Relaxed structures from a DFT study of Y in place of Al at the 180° domain wall on (21-30) in wurtzite AlN

They can include metastable forms and reference structures, such as a clean host or a free molecule. Learned potentials proposed many of the starting structures, and made any amorphous part.

The defect with the wall at one place (Al107N108Y), relaxed in r2SCAN+rVV10:
216
Lattice="9.6921 0 0 0 8.5401 0 0 3.0522 28.6031" pbc="T T T"
N 2.543 0.248 0.382
N 7.389 0.248 0.382
Al 4.475 0.259 0.388
Al 9.321 0.259 0.388
N 0.12 2.067 0.732
Al 2.051 2.054 0.736
N 4.965 2.067 0.733
Al 6.897 2.054 0.736
N 2.542 5.746 1.437
Al 4.475 5.749 1.446
N 7.386 5.746 1.437
Al 9.32 5.749 1.444
N 0.132 7.569 1.774
Al 2.032 7.563 1.767
N 4.979 7.569 1.776
Al 6.878 7.563 1.767
N 2.554 2.692 2.477
Al 4.455 2.69 2.473
N 7.399 2.692 2.477
Al 9.301 2.69 2.47
N 0.131 4.515 2.822
Al 2.034 4.52 2.819
N 4.977 4.515 2.826
Al 6.879 4.52 2.82
N 2.551 8.181 3.528
Al 4.455 8.182 3.533
N 7.397 8.18 3.529
Al 9.301 8.182 3.53
N 0.128 1.468 3.875
Al 2.033 1.467 3.88
N 4.974 1.469 3.88
Al 6.879 1.467 3.88
N 2.552 5.13 4.578
Al 4.456 5.129 4.583
N 7.396 5.129 4.58
Al 9.301 5.129 4.575
N 0.128 6.956 4.929
Al 2.034 6.958 4.93
N 4.974 6.957 4.934
Al 6.88 6.958 4.932
N 2.551 2.079 5.635
Al 4.456 2.078 5.636
N 7.396 2.079 5.636
Al 9.302 2.078 5.63
N 0.128 3.907 5.967
Al 2.034 3.909 5.978
N 4.974 3.907 5.983
Al 6.877 3.908 5.981
N 2.55 7.569 6.689
Al 4.456 7.569 6.692
N 7.396 7.569 6.691
Al 9.302 7.567 6.686
N 0.128 0.855 7.03
Al 2.033 0.857 7.038
N 4.972 0.858 7.043
Al 6.878 0.857 7.041
N 2.555 4.521 7.731
Al 4.458 4.519 7.739
N 7.391 4.52 7.738
Al 9.296 4.52 7.713
N 0.127 6.338 8.084
Al 2.034 6.344 8.091
N 4.973 6.347 8.097
Al 6.876 6.346 8.095
N 2.546 1.47 8.801
Al 4.453 1.469 8.802
N 7.398 1.467 8.8
Al 9.305 1.464 8.785
N 0.124 3.307 9.091
Al 2.03 3.305 9.131
N 4.975 3.298 9.146
Al 6.877 3.297 9.144
Al 9.298 6.941 9.841
N 2.551 6.952 9.85
Al 4.456 6.956 9.856
N 7.394 6.953 9.857
N 0.124 8.751 10.168
Al 2.03 8.775 10.198
N 4.974 8.785 10.206
Al 6.875 8.785 10.202
Al 9.298 3.904 10.838
N 2.567 3.934 10.879
Al 4.458 3.926 10.896
N 7.383 3.906 10.913
N 0.117 5.738 11.279
Al 2.029 5.746 11.267
N 4.98 5.747 11.273
Al 6.884 5.741 11.275
Al 9.295 9.385 11.901
N 2.568 9.371 11.96
Al 4.459 9.382 11.971
N 7.38 9.404 11.968
N 0.204 2.612 12.051
Al 2.08 2.665 12.231
N 4.91 2.692 12.319
Al 6.817 2.689 12.316
N 2.561 6.377 13.016
Al 4.455 6.37 13.025
N 7.387 6.351 13.047
Al 9.3 6.428 13.044
Al 2.023 8.195 13.387
N 4.981 8.188 13.399
Al 6.881 8.187 13.394
N 0.113 8.254 13.387
N 2.449 3.302 14.102
Al 4.421 3.301 14.106
N 7.215 3.293 14.103
Y 9.461 3.289 14.108
N 4.913 5.149 14.461
Al 6.818 5.139 14.465
Al 2.08 5.229 14.485
N 0.203 5.412 14.516
N 2.561 8.741 15.169
Al 9.298 8.746 15.232
Al 4.449 8.765 15.174
N 7.386 8.787 15.17
N 4.872 2.068 15.527
Al 6.814 2.057 15.507
Al 2.116 2.014 15.585
N 0.204 1.895 15.733
N 7.368 5.737 16.217
Al 4.481 5.773 16.238
N 2.566 5.762 16.255
Al 9.308 5.8 16.256
N 0.103 7.562 16.643
Al 2.037 7.554 16.593
N 4.974 7.577 16.584
Al 6.896 7.557 16.576
N 6.961 2.67 17.336
Al 0.268 2.666 17.434
N 2.207 2.7 17.399
Al 5.028 2.697 17.37
Al 2.663 4.512 17.722
N 4.591 4.519 17.708
Al 7.476 4.474 17.693
N 9.415 4.488 17.696
Al 0.219 8.2 18.446
N 2.156 8.194 18.421
Al 5.071 8.187 18.422
N 7.004 8.181 18.409
Al 7.501 10.004 18.741
Al 2.679 10.001 18.776
N 4.571 10.002 18.768
N 9.403 10.01 18.805
Al 0.235 5.129 19.447
N 6.995 5.126 19.447
N 2.139 5.137 19.458
Al 5.095 5.132 19.451
Al 2.662 6.963 19.804
N 4.566 6.955 19.805
Al 7.51 6.957 19.797
N 9.411 6.953 19.815
Al 0.239 10.623 20.54
N 2.145 10.623 20.526
Al 5.09 10.623 20.52
N 6.989 10.622 20.51
Al 2.662 3.912 20.863
N 4.567 3.912 20.858
Al 7.51 3.908 20.859
N 9.415 3.913 20.864
Al 0.239 7.567 21.571
N 2.145 7.571 21.566
Al 5.086 7.569 21.564
N 6.99 7.568 21.56
Al 2.663 9.398 21.922
N 4.568 9.397 21.918
Al 7.506 9.398 21.913
N 9.411 9.394 21.928
Al 0.238 4.522 22.619
N 2.144 4.523 22.619
Al 5.084 4.52 22.616
N 6.989 4.521 22.615
Al 2.662 6.35 22.968
N 4.567 6.348 22.966
Al 7.507 6.349 22.966
N 9.412 6.348 22.971
Al 0.237 10.009 23.68
N 2.143 10.011 23.677
Al 5.084 10.01 23.674
N 6.989 10.011 23.672
Al 2.662 3.3 24.019
N 4.566 3.299 24.02
Al 7.508 3.3 24.017
N 9.412 3.299 24.021
Al 0.238 6.96 24.725
N 2.143 6.959 24.725
Al 5.084 6.96 24.722
N 6.989 6.959 24.723
Al 2.663 8.786 25.073
N 4.566 8.787 25.076
Al 7.508 8.786 25.071
N 9.411 8.786 25.079
Al 0.238 3.908 25.782
N 2.14 3.913 25.776
Al 5.084 3.908 25.78
N 6.986 3.913 25.774
Al 2.662 5.738 26.131
N 4.564 5.736 26.125
Al 7.508 5.737 26.13
N 9.409 5.736 26.126
Al 0.239 9.405 26.837
N 2.139 9.399 26.829
Al 5.085 9.405 26.836
N 6.984 9.399 26.828
Al 2.642 11.22 27.157
N 4.577 11.223 27.164
Al 7.488 11.22 27.156
N 9.422 11.223 27.164
Al 0.22 6.374 27.867
N 2.152 6.361 27.87
Al 5.066 6.374 27.866
N 6.997 6.361 27.869
Al 2.643 8.169 28.215
N 4.575 8.18 28.221
Al 7.488 8.168 28.214
N 9.419 8.18 28.22

The defect with the wall at one place (Al107N108Y), relaxed in r2SCAN+rVV10:
216
Lattice="9.6921 0 0 0 8.5401 0 0 3.0522 28.6031" pbc="T T T"
N 2.542 0.248 0.382
N 7.388 0.248 0.382
Al 4.474 0.259 0.388
Al 9.32 0.259 0.388
N 0.119 2.067 0.732
Al 2.051 2.054 0.735
N 4.965 2.067 0.733
Al 6.896 2.054 0.736
N 2.541 5.746 1.437
Al 4.475 5.749 1.446
N 7.386 5.746 1.438
Al 9.32 5.749 1.444
N 0.132 7.569 1.774
Al 2.032 7.564 1.767
N 4.978 7.569 1.776
Al 6.878 7.564 1.767
N 2.554 2.692 2.477
Al 4.455 2.69 2.472
N 7.399 2.692 2.477
Al 9.301 2.691 2.47
N 0.131 4.516 2.822
Al 2.034 4.521 2.819
N 4.977 4.515 2.826
Al 6.879 4.52 2.82
N 2.552 8.181 3.528
Al 4.456 8.182 3.533
N 7.397 8.181 3.529
Al 9.301 8.182 3.531
N 0.129 1.469 3.875
Al 2.034 1.468 3.88
N 4.975 1.469 3.88
Al 6.88 1.468 3.88
N 2.553 5.131 4.578
Al 4.457 5.129 4.583
N 7.397 5.13 4.58
Al 9.302 5.13 4.575
N 0.129 6.957 4.929
Al 2.035 6.959 4.93
N 4.975 6.958 4.934
Al 6.881 6.959 4.932
N 2.553 2.08 5.635
Al 4.457 2.079 5.636
N 7.397 2.08 5.636
Al 9.303 2.079 5.63
N 0.13 3.908 5.967
Al 2.036 3.91 5.978
N 4.975 3.907 5.983
Al 6.878 3.909 5.982
N 2.552 7.57 6.689
Al 4.457 7.569 6.692
N 7.398 7.57 6.692
Al 9.304 7.568 6.686
N 0.13 0.856 7.03
Al 2.035 0.858 7.039
N 4.974 0.859 7.043
Al 6.88 0.858 7.042
N 2.558 4.521 7.731
Al 4.46 4.52 7.739
N 7.393 4.521 7.738
Al 9.299 4.521 7.713
N 0.129 6.34 8.084
Al 2.036 6.345 8.091
N 4.975 6.348 8.097
Al 6.879 6.348 8.096
N 2.549 1.471 8.801
Al 4.456 1.47 8.802
N 7.401 1.469 8.8
Al 9.308 1.466 8.785
N 0.127 3.308 9.091
Al 2.033 3.307 9.132
N 4.978 3.299 9.146
Al 6.88 3.298 9.145
Al 9.301 6.942 9.842
N 2.555 6.953 9.85
Al 4.46 6.957 9.857
N 7.397 6.954 9.858
N 0.128 8.752 10.168
Al 2.034 8.776 10.198
N 4.978 8.786 10.205
Al 6.879 8.786 10.203
Al 9.301 3.907 10.837
N 2.571 3.936 10.879
Al 4.462 3.927 10.897
N 7.387 3.908 10.914
N 0.121 5.74 11.28
Al 2.033 5.747 11.267
N 4.984 5.748 11.274
Al 6.888 5.744 11.276
Al 9.299 9.387 11.9
N 0.21 2.614 12.049
N 2.573 9.371 11.958
Al 4.463 9.382 11.97
N 7.384 9.406 11.969
Al 2.087 2.665 12.232
N 4.914 2.692 12.319
Al 6.822 2.691 12.32
N 2.565 6.379 13.017
Al 4.46 6.37 13.029
N 7.391 6.355 13.049
Al 9.305 6.429 13.047
Al 2.029 8.199 13.388
N 4.986 8.191 13.399
Al 6.886 8.193 13.398
N 0.119 8.259 13.389
N 2.45 3.296 14.104
Al 4.43 3.299 14.104
N 7.222 3.295 14.104
Y 9.468 3.289 14.102
N 4.912 5.149 14.464
Al 6.822 5.14 14.459
Al 2.084 5.226 14.478
N 0.205 5.412 14.518
N 2.565 8.747 15.17
Al 9.305 8.741 15.233
Al 4.457 8.762 15.174
N 7.393 8.79 15.174
N 4.916 2.067 15.535
Al 6.822 2.069 15.539
Al 2.086 2.015 15.612
N 0.215 1.899 15.759
N 7.388 5.73 16.224
N 2.572 5.745 16.268
Al 4.459 5.749 16.261
Al 9.295 5.782 16.274
N 0.105 7.555 16.641
Al 2.041 7.555 16.589
N 4.97 7.565 16.578
Al 6.896 7.558 16.571
N 2.573 2.708 17.321
Al 4.486 2.715 17.302
N 7.373 2.681 17.286
Al 9.319 2.668 17.355
N 0.11 4.503 17.636
Al 2.049 4.506 17.637
N 4.98 4.521 17.639
Al 6.905 4.501 17.629
Al 0.218 8.203 18.441
N 2.154 8.19 18.417
Al 5.065 8.184 18.414
N 6.993 8.167 18.408
Al 2.658 9.989 18.782
N 4.59 9.994 18.77
Al 7.465 9.974 18.782
N 9.392 9.99 18.825
Al 0.214 5.136 19.477
N 2.146 5.136 19.466
Al 5.071 5.137 19.472
N 7.006 5.13 19.464
Al 2.659 6.954 19.798
N 4.56 6.955 19.803
Al 7.509 6.95 19.798
N 9.408 6.956 19.816
Al 0.236 10.619 20.531
N 2.141 10.623 20.519
Al 5.081 10.621 20.515
N 6.977 10.622 20.522
Al 2.657 3.914 20.853
N 4.56 3.909 20.857
Al 7.505 3.908 20.856
N 9.408 3.907 20.866
Al 0.236 7.57 21.572
N 2.141 7.571 21.562
Al 5.082 7.571 21.564
N 6.986 7.57 21.56
Al 2.658 9.397 21.92
N 4.562 9.397 21.917
Al 7.504 9.396 21.92
N 9.409 9.396 21.93
Al 0.236 4.52 22.622
N 2.14 4.52 22.616
Al 5.081 4.519 22.617
N 6.985 4.519 22.615
Al 2.658 6.348 22.965
N 4.563 6.347 22.965
Al 7.503 6.348 22.965
N 9.409 6.347 22.969
Al 0.234 10.009 23.68
N 2.14 10.011 23.675
Al 5.08 10.009 23.674
N 6.985 10.01 23.675
Al 2.659 3.3 24.018
N 4.563 3.299 24.019
Al 7.504 3.299 24.018
N 9.409 3.299 24.023
Al 0.235 6.96 24.724
N 2.14 6.958 24.723
Al 5.081 6.96 24.721
N 6.986 6.958 24.723
Al 2.66 8.785 25.072
N 4.563 8.786 25.075
Al 7.505 8.785 25.072
N 9.409 8.786 25.079
Al 0.235 3.908 25.782
N 2.138 3.913 25.775
Al 5.081 3.908 25.78
N 6.984 3.913 25.775
Al 2.66 5.737 26.13
N 4.561 5.736 26.125
Al 7.506 5.737 26.13
N 9.407 5.735 26.126
Al 0.237 9.404 26.837
N 2.137 9.399 26.828
Al 5.083 9.404 26.836
N 6.982 9.399 26.828
Al 2.641 11.22 27.156
N 4.575 11.222 27.164
Al 7.486 11.22 27.156
N 9.42 11.222 27.165
Al 0.218 6.374 27.866
N 2.15 6.361 27.869
Al 5.064 6.373 27.866
N 6.996 6.361 27.869
Al 2.642 8.169 28.214
N 4.573 8.18 28.221
Al 7.486 8.168 28.214
N 9.418 8.179 28.22
